Relaxed crystal structures

Si31O60(AsO4) (C2), relaxed in r2SCAN:
{"group": "C2", "cell": {"a": 19.776, "b": 13.966, "c": 13.962, "beta": 134.34}, "sites": [["Si", "2a", 0, 0, 0], ["Si", "2a", 0, 0.4977, 0], ["Si", "2b", 0, 0.0015, 0.5], ["Si", "4c", 0.0007, 0.1993, 0.7537], ["Si", "4c", 0.0009, 0.6966, 0.2482], ["Si", "4c", 0.0921, 0.8499, 0.7173], ["Si", "4c", 0.1007, 0.8526, 0.2281], ["Si", "4c", 0.1043, 0.3486, 0.2275], ["Si", "4c", 0.1049, 0.3555, 0.7441], ["Si", "4c", 0.1476, 0.1037, 0.5249], ["Si", "4c", 0.1475, 0.5971, 0.5205], ["Si", "4c", 0.1529, 0.0997, 0.0303], ["Si", "4c", 0.1526, 0.6021, 0.0304], ["Si", "4c", 0.2431, 0.7496, 0.7422], ["Si", "4c", 0.2436, 0.9499, 0.989], ["Si", "4c", 0.2454, 0.2577, 0.7448], ["Si", "4c", 0.2479, 0.9519, 0.5008], ["As", "2b", 0, 0.4815, 0.5], ["O", "4c", 0.0248, 0.936, 0.6159], ["O", "4c", 0.0278, 0.762, 0.6896], ["O", "4c", 0.0304, 0.9356, 0.1211], ["O", "4c", 0.0334, 0.2699, 0.7008], ["O", "4c", 0.0344, 0.4329, 0.1232], ["O", "4c", 0.039, 0.7604, 0.1976], ["O", "4c", 0.0414, 0.2583, 0.1985], ["O", "4c", 0.0479, 0.4553, 0.6685], ["O", "4c", 0.0791, 0.1289, 0.3682], ["O", "4c", 0.0832, 0.6251, 0.3657], ["O", "4c", 0.0864, 0.5645, 0.051], ["O", "4c", 0.0861, 0.5636, 0.5523], ["O", "4c", 0.0874, 0.0668, 0.0542], ["O", "4c", 0.0887, 0.0682, 0.5591], ["O", "4c", 0.0894, 0.1371, 0.8788], ["O", "4c", 0.0893, 0.6365, 0.8779], ["O", "4c", 0.1539, 0.8874, 0.8674], ["O", "4c", 0.1571, 0.8163, 0.693], ["O", "4c", 0.1587, 0.8881, 0.3787], ["O", "4c", 0.1621, 0.3247, 0.7048], ["O", "4c", 0.1672, 0.3834, 0.3798], ["O", "4c", 0.1707, 0.318, 0.2047], ["O", "4c", 0.1705, 0.8257, 0.2099], ["O", "4c", 0.174, 0.3746, 0.9022], ["O", "4c", 0.2073, 0.1966, 0.6166], ["O", "4c", 0.2094, 0.6876, 0.6172], ["O", "4c", 0.2164, 0.0113, 0.0558], ["O", "4c", 0.2165, 0.6894, 0.1328], ["O", "4c", 0.2178, 0.5125, 0.5574], ["O", "4c", 0.2188, 0.0206, 0.5603], ["O", "4c", 0.2224, 0.5178, 0.0642], ["O", "4c", 0.2232, 0.1828, 0.1367]]}

AlSi31O64 (C2), relaxed in r2SCAN:
{"group": "C2", "cell": {"a": 19.815, "b": 14.164, "c": 13.866, "beta": 134.39}, "sites": [["Al", "2a", 0, 0, 0], ["Si", "2a", 0, 0.5032, 0], ["Si", "2b", 0, 0.0019, 0.5], ["Si", "2b", 0, 0.5046, 0.5], ["Si", "4c", 0.0005, 0.3046, 0.2515], ["Si", "4c", 0.0005, 0.8035, 0.2496], ["Si", "4c", 0.0988, 0.1503, 0.4727], ["Si", "4c", 0.0992, 0.6532, 0.4735], ["Si", "4c", 0.1002, 0.653, 0.9755], ["Si", "4c", 0.1017, 0.1552, 0.9749], ["Si", "4c", 0.149, 0.9031, 0.7743], ["Si", "4c", 0.1498, 0.4037, 0.7723], ["Si", "4c", 0.1506, 0.4029, 0.2742], ["Si", "4c", 0.1553, 0.8984, 0.2802], ["Si", "4c", 0.247, 0.2498, 0.746], ["Si", "4c", 0.2482, 0.7528, 0.7493], ["Si", "4c", 0.2491, 0.5519, 0.4989], ["Si", "4c", 0.2491, 0.5521, 0.9992], ["O", "4c", 0.0309, 0.0655, 0.4396], ["O", "4c", 0.0316, 0.5682, 0.4407], ["O", "4c", 0.0328, 0.0709, 0.9365], ["O", "4c", 0.0328, 0.568, 0.9433], ["O", "4c", 0.033, 0.739, 0.3719], ["O", "4c", 0.0343, 0.2374, 0.3725], ["O", "4c", 0.0354, 0.74, 0.8757], ["O", "4c", 0.0391, 0.2444, 0.8783], ["O", "4c", 0.0825, 0.3727, 0.7932], ["O", "4c", 0.0834, 0.872, 0.7982], ["O", "4c", 0.0858, 0.4364, 0.1202], ["O", "4c", 0.0874, 0.3684, 0.3013], ["O", "4c", 0.0868, 0.936, 0.6205], ["O", "4c", 0.0876, 0.439, 0.6196], ["O", "4c", 0.0884, 0.8668, 0.3022], ["O", "4c", 0.0942, 0.9297, 0.1274], ["O", "4c", 0.1617, 0.1816, 0.6273], ["O", "4c", 0.1622, 0.6171, 0.947], ["O", "4c", 0.1633, 0.1165, 0.4475], ["O", "4c", 0.1626, 0.6868, 0.6272], ["O", "4c", 0.1643, 0.6195, 0.4496], ["O", "4c", 0.1662, 0.1862, 0.13], ["O", "4c", 0.166, 0.6855, 0.1303], ["O", "4c", 0.1666, 0.1213, 0.9502], ["O", "4c", 0.2136, 0.3158, 0.8011], ["O", "4c", 0.2143, 0.8157, 0.806], ["O", "4c", 0.2155, 0.4898, 0.3741], ["O", "4c", 0.2164, 0.9883, 0.8767], ["O", "4c", 0.2178, 0.318, 0.3055], ["O", "4c", 0.2177, 0.4875, 0.8774], ["O", "4c", 0.221, 0.9846, 0.3824], ["O", "4c", 0.2226, 0.8111, 0.3168]]}

CrSi31O64 (C2), relaxed in r2SCAN:
{"group": "C2", "cell": {"a": 19.777, "b": 14.114, "c": 13.853, "beta": 134.46}, "sites": [["Cr", "2a", 0, 0, 0], ["Si", "2a", 0, 0.5007, 0], ["Si", "2b", 0, 0.5054, 0.5], ["Si", "2b", 0, 0.9998, 0.5], ["Si", "4c", 0.0002, 0.3052, 0.2531], ["Si", "4c", 0.0001, 0.8036, 0.249], ["Si", "4c", 0.0988, 0.1499, 0.4736], ["Si", "4c", 0.0995, 0.6519, 0.9749], ["Si", "4c", 0.0995, 0.1546, 0.9702], ["Si", "4c", 0.0996, 0.6525, 0.4728], ["Si", "4c", 0.1504, 0.4008, 0.2754], ["Si", "4c", 0.1511, 0.4048, 0.7721], ["Si", "4c", 0.1512, 0.9006, 0.7757], ["Si", "4c", 0.1552, 0.8992, 0.2803], ["Si", "4c", 0.2484, 0.2496, 0.7466], ["Si", "4c", 0.2489, 0.2488, 0.249], ["Si", "4c", 0.2492, 0.5512, 0.4979], ["Si", "4c", 0.2499, 0.5521, 0.0006], ["O", "4c", 0.0267, 0.0702, 0.9259], ["O", "4c", 0.0292, 0.5692, 0.4373], ["O", "4c", 0.0315, 0.0639, 0.4406], ["O", "4c", 0.0335, 0.2373, 0.3737], ["O", "4c", 0.0333, 0.5654, 0.9436], ["O", "4c", 0.0329, 0.738, 0.8732], ["O", "4c", 0.0363, 0.7414, 0.3755], ["O", "4c", 0.0379, 0.245, 0.8758], ["O", "4c", 0.0836, 0.3731, 0.7926], ["O", "4c", 0.0846, 0.8714, 0.2966], ["O", "4c", 0.0858, 0.4339, 0.121], ["O", "4c", 0.0873, 0.37, 0.3042], ["O", "4c", 0.087, 0.8684, 0.802], ["O", "4c", 0.0869, 0.9336, 0.6211], ["O", "4c", 0.0888, 0.4398, 0.6189], ["O", "4c", 0.0983, 0.9291, 0.1263], ["O", "4c", 0.1624, 0.1812, 0.6287], ["O", "4c", 0.1623, 0.6175, 0.4448], ["O", "4c", 0.1633, 0.1819, 0.1267], ["O", "4c", 0.1629, 0.618, 0.948], ["O", "4c", 0.1636, 0.1173, 0.4483], ["O", "4c", 0.164, 0.1204, 0.9452], ["O", "4c", 0.1642, 0.6854, 0.1293], ["O", "4c", 0.1654, 0.6823, 0.6289], ["O", "4c", 0.2146, 0.3127, 0.3047], ["O", "4c", 0.2158, 0.3171, 0.802], ["O", "4c", 0.2169, 0.8136, 0.8064], ["O", "4c", 0.2183, 0.4869, 0.376], ["O", "4c", 0.2184, 0.9864, 0.8778], ["O", "4c", 0.2188, 0.489, 0.8776], ["O", "4c", 0.2205, 0.986, 0.3812], ["O", "4c", 0.2212, 0.8102, 0.3171]]}

SnSi31O64 (C2), relaxed in r2SCAN:
{"group": "C2", "cell": {"a": 19.814, "b": 14.154, "c": 13.899, "beta": 134.42}, "sites": [["Sn", "2a", 0, 0, 0], ["Si", "2a", 0, 0.5046, 0], ["Si", "2b", 0, 0.0066, 0.5], ["Si", "2b", 0, 0.4928, 0.5], ["Si", "4c", 0.0002, 0.6977, 0.2566], ["Si", "4c", 0.0007, 0.2009, 0.7537], ["Si", "4c", 0.0989, 0.8583, 0.7254], ["Si", "4c", 0.1001, 0.3543, 0.225], ["Si", "4c", 0.1005, 0.3521, 0.7295], ["Si", "4c", 0.1022, 0.8469, 0.2379], ["Si", "4c", 0.1497, 0.5971, 0.5344], ["Si", "4c", 0.1496, 0.6065, 0.0253], ["Si", "4c", 0.1508, 0.1065, 0.5265], ["Si", "4c", 0.1581, 0.1086, 0.0349], ["Si", "4c", 0.2463, 0.7571, 0.7494], ["Si", "4c", 0.2483, 0.4575, 0.0003], ["Si", "4c", 0.2486, 0.4555, 0.4974], ["Si", "4c", 0.2485, 0.7587, 0.2491], ["O", "4c", 0.0228, 0.9256, 0.136], ["O", "4c", 0.0247, 0.4296, 0.618], ["O", "4c", 0.0312, 0.9432, 0.6224], ["O", "4c", 0.0339, 0.2684, 0.1943], ["O", "4c", 0.0339, 0.4394, 0.1221], ["O", "4c", 0.0344, 0.7711, 0.6965], ["O", "4c", 0.0429, 0.2601, 0.7068], ["O", "4c", 0.0494, 0.7511, 0.2164], ["O", "4c", 0.0765, 0.6265, 0.378], ["O", "4c", 0.0813, 0.1315, 0.8757], ["O", "4c", 0.0849, 0.5717, 0.0489], ["O", "4c", 0.0864, 0.1381, 0.3719], ["O", "4c", 0.0869, 0.0723, 0.5525], ["O", "4c", 0.0879, 0.6372, 0.8713], ["O", "4c", 0.0913, 0.5571, 0.5673], ["O", "4c", 0.1081, 0.0793, 0.0851], ["O", "4c", 0.1605, 0.3916, 0.3757], ["O", "4c", 0.1613, 0.3915, 0.8799], ["O", "4c", 0.1618, 0.827, 0.6964], ["O", "4c", 0.1643, 0.8261, 0.2042], ["O", "4c", 0.1641, 0.8919, 0.8794], ["O", "4c", 0.1669, 0.3193, 0.2046], ["O", "4c", 0.1674, 0.3253, 0.7063], ["O", "4c", 0.1673, 0.884, 0.3901], ["O", "4c", 0.2112, 0.6867, 0.6303], ["O", "4c", 0.2119, 0.6949, 0.1239], ["O", "4c", 0.2149, 0.1942, 0.6262], ["O", "4c", 0.2192, 0.0222, 0.559], ["O", "4c", 0.2185, 0.5215, 0.0618], ["O", "4c", 0.22, 0.5175, 0.562], ["O", "4c", 0.2224, 0.2, 0.1234], ["O", "4c", 0.2231, 0.023, 0.0615]]}

GaSi31O64 (C2), relaxed in r2SCAN:
{"group": "C2", "cell": {"a": 19.791, "b": 14.16, "c": 13.848, "beta": 134.37}, "sites": [["Ga", "2a", 0, 0, 0], ["Si", "2a", 0, 0.5, 0], ["Si", "2b", 0, 0.0022, 0.5], ["Si", "2b", 0, 0.4931, 0.5], ["Si", "4c", 0, 0.1971, 0.7533], ["Si", "4c", 0.0002, 0.6957, 0.2533], ["Si", "4c", 0.098, 0.853, 0.7245], ["Si", "4c", 0.0992, 0.3475, 0.7264], ["Si", "4c", 0.1009, 0.3493, 0.2251], ["Si", "4c", 0.1011, 0.845, 0.2302], ["Si", "4c", 0.1502, 0.1006, 0.5249], ["Si", "4c", 0.1499, 0.5955, 0.5307], ["Si", "4c", 0.1506, 0.6006, 0.0257], ["Si", "4c", 0.1559, 0.1028, 0.0337], ["Si", "4c", 0.2462, 0.752, 0.7486], ["Si", "4c", 0.2494, 0.2514, 0.7486], ["Si", "4c", 0.2495, 0.4501, 0.4991], ["Si", "4c", 0.2493, 0.4509, 0.9994], ["O", "4c", 0.0262, 0.9264, 0.1301], ["O", "4c", 0.0278, 0.4296, 0.6203], ["O", "4c", 0.0314, 0.9387, 0.6227], ["O", "4c", 0.0321, 0.7669, 0.6944], ["O", "4c", 0.0348, 0.2631, 0.1936], ["O", "4c", 0.0346, 0.4351, 0.1234], ["O", "4c", 0.0369, 0.259, 0.7001], ["O", "4c", 0.0441, 0.7515, 0.2061], ["O", "4c", 0.08, 0.6255, 0.3743], ["O", "4c", 0.0843, 0.1305, 0.8757], ["O", "4c", 0.0851, 0.5667, 0.0488], ["O", "4c", 0.0859, 0.1319, 0.3699], ["O", "4c", 0.0867, 0.0682, 0.5523], ["O", "4c", 0.0884, 0.6341, 0.8721], ["O", "4c", 0.0894, 0.5583, 0.5614], ["O", "4c", 0.101, 0.074, 0.0759], ["O", "4c", 0.1606, 0.8204, 0.6953], ["O", "4c", 0.1634, 0.3167, 0.6996], ["O", "4c", 0.1632, 0.3839, 0.8794], ["O", "4c", 0.1627, 0.3845, 0.3779], ["O", "4c", 0.1633, 0.8858, 0.8792], ["O", "4c", 0.1654, 0.8807, 0.384], ["O", "4c", 0.1657, 0.8191, 0.2023], ["O", "4c", 0.1672, 0.3163, 0.2029], ["O", "4c", 0.2126, 0.6844, 0.6276], ["O", "4c", 0.2157, 0.1877, 0.6246], ["O", "4c", 0.2159, 0.6867, 0.1276], ["O", "4c", 0.2172, 0.5145, 0.0584], ["O", "4c", 0.2175, 0.015, 0.5575], ["O", "4c", 0.2187, 0.5132, 0.56], ["O", "4c", 0.2212, 0.0168, 0.0612], ["O", "4c", 0.2229, 0.1923, 0.1262]]}

GeSi31O64 (C2), relaxed in r2SCAN:
{"group": "C2", "cell": {"a": 19.746, "b": 14.094, "c": 13.839, "beta": 134.45}, "sites": [["Ge", "2a", 0, 0, 0], ["Si", "2a", 0, 0.5015, 0], ["Si", "2b", 0, 0.0023, 0.5], ["Si", "2b", 0, 0.4967, 0.5], ["Si", "4c", 0.0003, 0.1978, 0.249], ["Si", "4c", 0.0004, 0.6965, 0.2531], ["Si", "4c", 0.0995, 0.3493, 0.7263], ["Si", "4c", 0.0993, 0.3499, 0.2237], ["Si", "4c", 0.0988, 0.8479, 0.2276], ["Si", "4c", 0.0986, 0.8513, 0.7236], ["Si", "4c", 0.1505, 0.6012, 0.0249], ["Si", "4c", 0.152, 0.1014, 0.5276], ["Si", "4c", 0.1516, 0.5969, 0.5303], ["Si", "4c", 0.1534, 0.101, 0.0292], ["Si", "4c", 0.2483, 0.7535, 0.2478], ["Si", "4c", 0.2491, 0.7515, 0.7509], ["Si", "4c", 0.2498, 0.4502, 0.0007], ["Si", "4c", 0.2499, 0.9491, 0.5007], ["O", "4c", 0.0261, 0.9325, 0.127], ["O", "4c", 0.029, 0.4327, 0.6211], ["O", "4c", 0.0322, 0.2638, 0.1915], ["O", "4c", 0.0323, 0.7643, 0.6918], ["O", "4c", 0.032, 0.938, 0.6228], ["O", "4c", 0.0333, 0.4369, 0.1232], ["O", "4c", 0.0365, 0.2599, 0.6974], ["O", "4c", 0.0371, 0.7571, 0.1984], ["O", "4c", 0.0835, 0.1288, 0.8716], ["O", "4c", 0.0848, 0.6288, 0.3748], ["O", "4c", 0.0861, 0.5681, 0.0507], ["O", "4c", 0.0869, 0.0687, 0.5525], ["O", "4c", 0.087, 0.6313, 0.8694], ["O", "4c", 0.0883, 0.1341, 0.373], ["O", "4c", 0.0887, 0.5626, 0.5584], ["O", "4c", 0.0959, 0.0718, 0.0686], ["O", "4c", 0.1621, 0.3843, 0.8798], ["O", "4c", 0.1625, 0.8192, 0.6963], ["O", "4c", 0.1631, 0.3829, 0.3782], ["O", "4c", 0.1627, 0.8209, 0.1986], ["O", "4c", 0.1633, 0.8812, 0.3822], ["O", "4c", 0.1634, 0.8835, 0.8788], ["O", "4c", 0.1638, 0.3167, 0.1981], ["O", "4c", 0.1653, 0.3197, 0.7016], ["O", "4c", 0.2143, 0.6899, 0.1233], ["O", "4c", 0.217, 0.6844, 0.6302], ["O", "4c", 0.2183, 0.1881, 0.6292], ["O", "4c", 0.219, 0.014, 0.0595], ["O", "4c", 0.2188, 0.015, 0.5595], ["O", "4c", 0.219, 0.5119, 0.5605], ["O", "4c", 0.2192, 0.5155, 0.0608], ["O", "4c", 0.2197, 0.1901, 0.1245]]}

SbSi31O64 (C2), relaxed in r2SCAN:
{"group": "C2", "cell": {"a": 19.86, "b": 14.009, "c": 14.025, "beta": 134.29}, "sites": [["Sb", "2a", 0, 0, 0], ["Si", "2a", 0, 0.5223, 0], ["Si", "2b", 0, 0.0179, 0.5], ["Si", "2b", 0, 0.5217, 0.5], ["Si", "4c", 0.0002, 0.7215, 0.7461], ["Si", "4c", 0.0023, 0.2201, 0.748], ["Si", "4c", 0.0913, 0.3728, 0.2173], ["Si", "4c", 0.1017, 0.3764, 0.7293], ["Si", "4c", 0.1054, 0.8731, 0.7294], ["Si", "4c", 0.1103, 0.8762, 0.2548], ["Si", "4c", 0.1461, 0.6263, 0.026], ["Si", "4c", 0.1503, 0.1238, 0.529], ["Si", "4c", 0.1519, 0.1259, 0.0224], ["Si", "4c", 0.1522, 0.6228, 0.5315], ["Si", "4c", 0.2412, 0.4748, 0.4859], ["Si", "4c", 0.2445, 0.2753, 0.2432], ["Si", "4c", 0.2466, 0.4774, 0.0005], ["Si", "4c", 0.2466, 0.7797, 0.247], ["O", "4c", 0.0217, 0.4559, 0.1122], ["O", "4c", 0.0302, 0.2838, 0.1943], ["O", "4c", 0.0311, 0.4582, 0.6214], ["O", "4c", 0.0321, 0.9538, 0.6218], ["O", "4c", 0.0377, 0.792, 0.2091], ["O", "4c", 0.0394, 0.2852, 0.6976], ["O", "4c", 0.0469, 0.7804, 0.7056], ["O", "4c", 0.0545, 0.9762, 0.1831], ["O", "4c", 0.0773, 0.6521, 0.8702], ["O", "4c", 0.085, 0.1575, 0.3766], ["O", "4c", 0.0869, 0.0842, 0.5531], ["O", "4c", 0.0868, 0.1523, 0.8675], ["O", "4c", 0.0865, 0.6597, 0.3802], ["O", "4c", 0.0878, 0.5875, 0.5557], ["O", "4c", 0.0884, 0.5895, 0.0611], ["O", "4c", 0.0914, 0.0927, 0.0542], ["O", "4c", 0.1494, 0.4167, 0.3625], ["O", "4c", 0.1584, 0.3393, 0.1971], ["O", "4c", 0.1593, 0.4124, 0.879], ["O", "4c", 0.1645, 0.846, 0.211], ["O", "4c", 0.1673, 0.9106, 0.8798], ["O", "4c", 0.1711, 0.8457, 0.7047], ["O", "4c", 0.1719, 0.3487, 0.7126], ["O", "4c", 0.1815, 0.8939, 0.4124], ["O", "4c", 0.2056, 0.7188, 0.1178], ["O", "4c", 0.2126, 0.2119, 0.6295], ["O", "4c", 0.2128, 0.2168, 0.1177], ["O", "4c", 0.2164, 0.5434, 0.0599], ["O", "4c", 0.2168, 0.5366, 0.5558], ["O", "4c", 0.2205, 0.7062, 0.6373], ["O", "4c", 0.2213, 0.0418, 0.5622], ["O", "4c", 0.2216, 0.0413, 0.0582]]}

VSi31O64 (C2), relaxed in r2SCAN:
{"group": "C2", "cell": {"a": 19.781, "b": 14.159, "c": 13.839, "beta": 134.35}, "sites": [["V", "2a", 0, 0, 0], ["Si", "2a", 0, 0.4968, 0], ["Si", "2b", 0, 0.4922, 0.5], ["Si", "2b", 0, 0.9987, 0.5], ["Si", "4c", 0.0003, 0.1949, 0.248], ["Si", "4c", 0.0002, 0.6935, 0.2525], ["Si", "4c", 0.0978, 0.8495, 0.7241], ["Si", "4c", 0.0993, 0.3451, 0.7258], ["Si", "4c", 0.1007, 0.3464, 0.225], ["Si", "4c", 0.1016, 0.8421, 0.2297], ["Si", "4c", 0.1503, 0.0968, 0.5252], ["Si", "4c", 0.1504, 0.5937, 0.5296], ["Si", "4c", 0.1505, 0.597, 0.0253], ["Si", "4c", 0.156, 0.1012, 0.0321], ["Si", "4c", 0.2464, 0.7496, 0.7484], ["Si", "4c", 0.2493, 0.2473, 0.7489], ["Si", "4c", 0.2497, 0.4464, 0.4995], ["Si", "4c", 0.2499, 0.9476, 0.0004], ["O", "4c", 0.029, 0.9256, 0.1274], ["O", "4c", 0.0296, 0.4286, 0.6214], ["O", "4c", 0.0308, 0.9351, 0.6223], ["O", "4c", 0.0325, 0.7627, 0.6939], ["O", "4c", 0.034, 0.432, 0.1232], ["O", "4c", 0.0354, 0.258, 0.6981], ["O", "4c", 0.0351, 0.2595, 0.1937], ["O", "4c", 0.0402, 0.7519, 0.2011], ["O", "4c", 0.0824, 0.6248, 0.3738], ["O", "4c", 0.0849, 0.1287, 0.8745], ["O", "4c", 0.0855, 0.5633, 0.0494], ["O", "4c", 0.0857, 0.1287, 0.3702], ["O", "4c", 0.0869, 0.0648, 0.553], ["O", "4c", 0.0877, 0.6301, 0.8713], ["O", "4c", 0.0886, 0.5576, 0.5586], ["O", "4c", 0.0986, 0.0736, 0.0726], ["O", "4c", 0.1608, 0.8178, 0.6951], ["O", "4c", 0.1629, 0.3128, 0.6985], ["O", "4c", 0.1625, 0.3813, 0.3779], ["O", "4c", 0.1626, 0.8826, 0.8787], ["O", "4c", 0.1643, 0.3805, 0.8795], ["O", "4c", 0.1655, 0.8148, 0.2012], ["O", "4c", 0.1655, 0.8773, 0.3831], ["O", "4c", 0.1666, 0.3137, 0.2018], ["O", "4c", 0.2138, 0.6818, 0.6282], ["O", "4c", 0.2164, 0.1835, 0.6254], ["O", "4c", 0.2164, 0.683, 0.1271], ["O", "4c", 0.2169, 0.0108, 0.557], ["O", "4c", 0.2173, 0.5111, 0.0577], ["O", "4c", 0.2193, 0.013, 0.0602], ["O", "4c", 0.2189, 0.5105, 0.5599], ["O", "4c", 0.2232, 0.1895, 0.1266]]}

Si31O60(PO4) (C2), relaxed in r2SCAN:
{"group": "C2", "cell": {"a": 19.789, "b": 14.109, "c": 13.885, "beta": 134.52}, "sites": [["Si", "2a", 0, 0, 0], ["Si", "2a", 0, 0.4972, 0], ["Si", "2b", 0, 0.5002, 0.5], ["Si", "4c", 0.0007, 0.6966, 0.7511], ["Si", "4c", 0.003, 0.1974, 0.751], ["Si", "4c", 0.0987, 0.3468, 0.2244], ["Si", "4c", 0.0987, 0.8474, 0.2241], ["Si", "4c", 0.1004, 0.3497, 0.7254], ["Si", "4c", 0.101, 0.8444, 0.7253], ["Si", "4c", 0.1479, 0.0944, 0.5234], ["Si", "4c", 0.1505, 0.5972, 0.0257], ["Si", "4c", 0.1509, 0.5983, 0.5238], ["Si", "4c", 0.1524, 0.0988, 0.0271], ["Si", "4c", 0.2492, 0.2476, 0.7504], ["Si", "4c", 0.2493, 0.9461, 0.4998], ["Si", "4c", 0.2499, 0.2483, 0.2519], ["Si", "4c", 0.2498, 0.9477, 0.9993], ["P", "2b", 0, 0.9924, 0.5], ["O", "4c", 0.029, 0.7636, 0.1897], ["O", "4c", 0.0293, 0.9318, 0.6161], ["O", "4c", 0.0315, 0.4325, 0.122], ["O", "4c", 0.033, 0.263, 0.691], ["O", "4c", 0.0331, 0.7598, 0.6912], ["O", "4c", 0.0347, 0.2591, 0.1969], ["O", "4c", 0.0348, 0.4366, 0.6248], ["O", "4c", 0.0355, 0.9354, 0.1244], ["O", "4c", 0.0788, 0.1255, 0.3686], ["O", "4c", 0.083, 0.0556, 0.552], ["O", "4c", 0.0854, 0.0668, 0.0483], ["O", "4c", 0.0861, 0.5663, 0.5491], ["O", "4c", 0.0865, 0.5641, 0.0522], ["O", "4c", 0.0869, 0.6296, 0.8712], ["O", "4c", 0.0872, 0.6312, 0.3695], ["O", "4c", 0.0914, 0.134, 0.8745], ["O", "4c", 0.1612, 0.8833, 0.8748], ["O", "4c", 0.1626, 0.3142, 0.1975], ["O", "4c", 0.1635, 0.8166, 0.6956], ["O", "4c", 0.163, 0.8795, 0.3789], ["O", "4c", 0.1636, 0.3809, 0.3785], ["O", "4c", 0.1637, 0.8101, 0.2016], ["O", "4c", 0.1654, 0.3172, 0.7007], ["O", "4c", 0.1645, 0.3799, 0.8809], ["O", "4c", 0.2099, 0.1806, 0.625], ["O", "4c", 0.214, 0.0083, 0.5563], ["O", "4c", 0.2171, 0.6841, 0.1258], ["O", "4c", 0.2169, 0.6854, 0.6241], ["O", "4c", 0.2175, 0.0111, 0.0578], ["O", "4c", 0.2178, 0.511, 0.059], ["O", "4c", 0.2185, 0.5126, 0.5565], ["O", "4c", 0.2204, 0.1836, 0.1316]]}
